Relaxed structures: BaIrP

Films of BaIrP with (001) faces were cut to different thicknesses. Each has the bulk's composition, and bare surfaces. Indices refer to the conventional cell of the ordered crystal (Cmce). The in-plane lattice was held at the bulk's, and all atoms relaxed.

BaIrP (Cmce), relaxed in PBEsol:
{"group": "Cmce", "cell": {"a": 9.795, "b": 7.683, "c": 7.677}, "sites": [["Ba", "8d", 0.1818, 0, 0], ["Ir", "8f", 0, 0.1239, 0.3766], ["P", "8f", 0, 0.171, 0.6718]]}

The (001) surface of BaIrP (Cmce), 3.8 Å film, relaxed in r2SCAN:
6
Lattice="6.3157 -0.0542 0 -1.5559 6.1213 0 0 0 15.6381" pbc="T T F"
P 2.752 3.508 6.162
Ir 1.581 2.016 7.404
Ba 4.769 1.159 7.819
Ba -0.009 4.908 7.819
Ir 3.178 4.051 8.234
P 2.008 2.56 9.476

The (001) surface of BaIrP (Cmce), 3.8 Å film, relaxed in PBEsol:
6
Lattice="6.2245 -0.0006 0 -1.4822 6.0455 0 0 0 15.6381" pbc="T T F"
P 2.537 3.234 6.081
Ir 1.538 1.96 7.629
Ba 4.687 1.206 7.819
Ba 0.056 4.839 7.819
Ir 3.204 4.085 8.009
P 2.205 2.811 9.557

The (001) surface of BaIrP (Cmce), 7.7 Å film, relaxed in r2SCAN:
12
Lattice="6.3157 -0.0542 0 -1.5559 6.1213 0 0 0 19.4768" pbc="T T F"
P 3.071 3.915 6.514
Ir 1.7 2.167 7.11
Ba 4.819 1.123 7.45
Ba -0.056 4.948 7.45
Ir 3.054 3.893 8.781
P 1.691 2.156 9.273
P 4.071 5.19 10.204
Ir 0.674 0.859 10.696
Ba 3.88 1.86 12.027
Ba 0.883 4.211 12.027
Ir 4.08 5.201 12.367
P 0.691 0.881 12.963

The (001) surface of BaIrP (Cmce), 7.7 Å film, relaxed in PBEsol:
12
Lattice="6.2245 -0.0006 0 -1.4822 6.0455 0 0 0 19.4768" pbc="T T F"
P 3.071 3.915 6.511
Ir 1.696 2.162 7.11
Ba 4.751 1.153 7.484
Ba -0.011 4.889 7.484
Ir 3.038 3.872 8.775
P 1.681 2.143 9.28
P 4.052 5.165 10.197
Ir 0.667 0.85 10.702
Ba 3.842 1.866 11.993
Ba 0.898 4.176 11.993
Ir 4.067 5.185 12.366
P 0.7 0.892 12.966

The (001) surface of BaIrP (Cmce), 11.5 Å film, relaxed in r2SCAN:
18
Lattice="6.3157 -0.0542 0 -1.5559 6.1213 0 0 0 23.3154" pbc="T T F"
P 3.002 3.827 6.559
Ir 1.617 2.06 7.033
Ba 4.742 1.028 7.38
Ba -0.131 4.85 7.38
Ir 2.955 3.767 8.848
P 1.563 1.993 9.187
P 3.952 5.038 10.334
Ir 0.587 0.748 10.72
Ba 3.85 1.881 11.658
Ba 0.91 4.187 11.658
Ir 4.173 5.319 12.595
P 0.807 1.029 12.981
P 3.197 4.075 14.128
Ir 1.805 2.301 14.468
Ba 4.89 1.217 15.936
Ba 0.018 5.04 15.936
Ir 3.143 4.007 16.283
P 1.757 2.24 16.757

The (001) surface of BaIrP (Cmce), 11.5 Å film, relaxed in PBEsol:
18
Lattice="6.2245 -0.0006 0 -1.4822 6.0455 0 0 0 23.3154" pbc="T T F"
P 3.065 3.907 6.566
Ir 1.674 2.134 7.021
Ba 4.718 1.109 7.474
Ba -0.046 4.846 7.474
Ir 2.948 3.758 8.847
P 1.556 1.983 9.18
P 3.944 5.027 10.329
Ir 0.588 0.75 10.725
Ba 3.807 1.896 11.658
Ba 0.936 4.149 11.658
Ir 4.154 5.295 12.59
P 0.798 1.017 12.986
P 3.186 4.062 14.135
Ir 1.794 2.287 14.468
Ba 4.788 1.198 15.842
Ba 0.024 4.936 15.842
Ir 3.068 3.911 16.294
P 1.677 2.138 16.749

The (001) surface of BaIrP (Cmce), 15.4 Å film, relaxed in r2SCAN:
24
Lattice="6.3157 -0.0542 0 -1.5559 6.1213 0 0 0 27.1541" pbc="T T F"
P 3.071 3.915 6.553
Ir 1.682 2.143 7.012
Ba 4.797 1.096 7.419
Ba -0.078 4.92 7.419
Ir 2.988 3.808 8.834
P 1.59 2.026 9.166
P 3.988 5.083 10.335
Ir 0.622 0.793 10.724
Ba 3.871 1.941 11.623
Ba 0.964 4.221 11.623
Ir 4.212 5.368 12.623
P 0.854 1.089 12.977
P 3.234 4.122 14.177
Ir 1.832 2.335 14.532
Ba 4.9 1.133 15.531
Ba -0.065 5.029 15.531
Ir 3.002 3.827 16.43
P 1.608 2.049 16.819
P 3.97 5.06 17.988
Ir 0.608 0.775 18.321
Ba 3.858 1.833 19.735
Ba 0.862 4.183 19.735
Ir 4.061 5.177 20.142
P 0.691 0.881 20.601

The (001) surface of BaIrP (Cmce), 15.4 Å film, relaxed in PBEsol:
24
Lattice="6.2245 -0.0006 0 -1.4822 6.0455 0 0 0 27.1541" pbc="T T F"
P 3.113 3.968 6.572
Ir 1.718 2.19 7.01
Ba 4.753 1.153 7.517
Ba -0.011 4.891 7.517
Ir 2.966 3.78 8.846
P 1.569 2 9.169
P 3.964 5.052 10.337
Ir 0.607 0.774 10.73
Ba 3.805 1.923 11.636
Ba 0.962 4.154 11.636
Ir 4.176 5.323 12.619
P 0.832 1.061 12.98
P 3.203 4.083 14.174
Ir 1.805 2.301 14.535
Ba 4.816 1.13 15.518
Ba -0.048 4.947 15.518
Ir 2.978 3.796 16.424
P 1.592 2.03 16.817
P 3.94 5.023 17.985
Ir 0.595 0.758 18.309
Ba 3.842 1.868 19.637
Ba 0.899 4.176 19.637
Ir 4.089 5.213 20.144
P 0.742 0.945 20.582
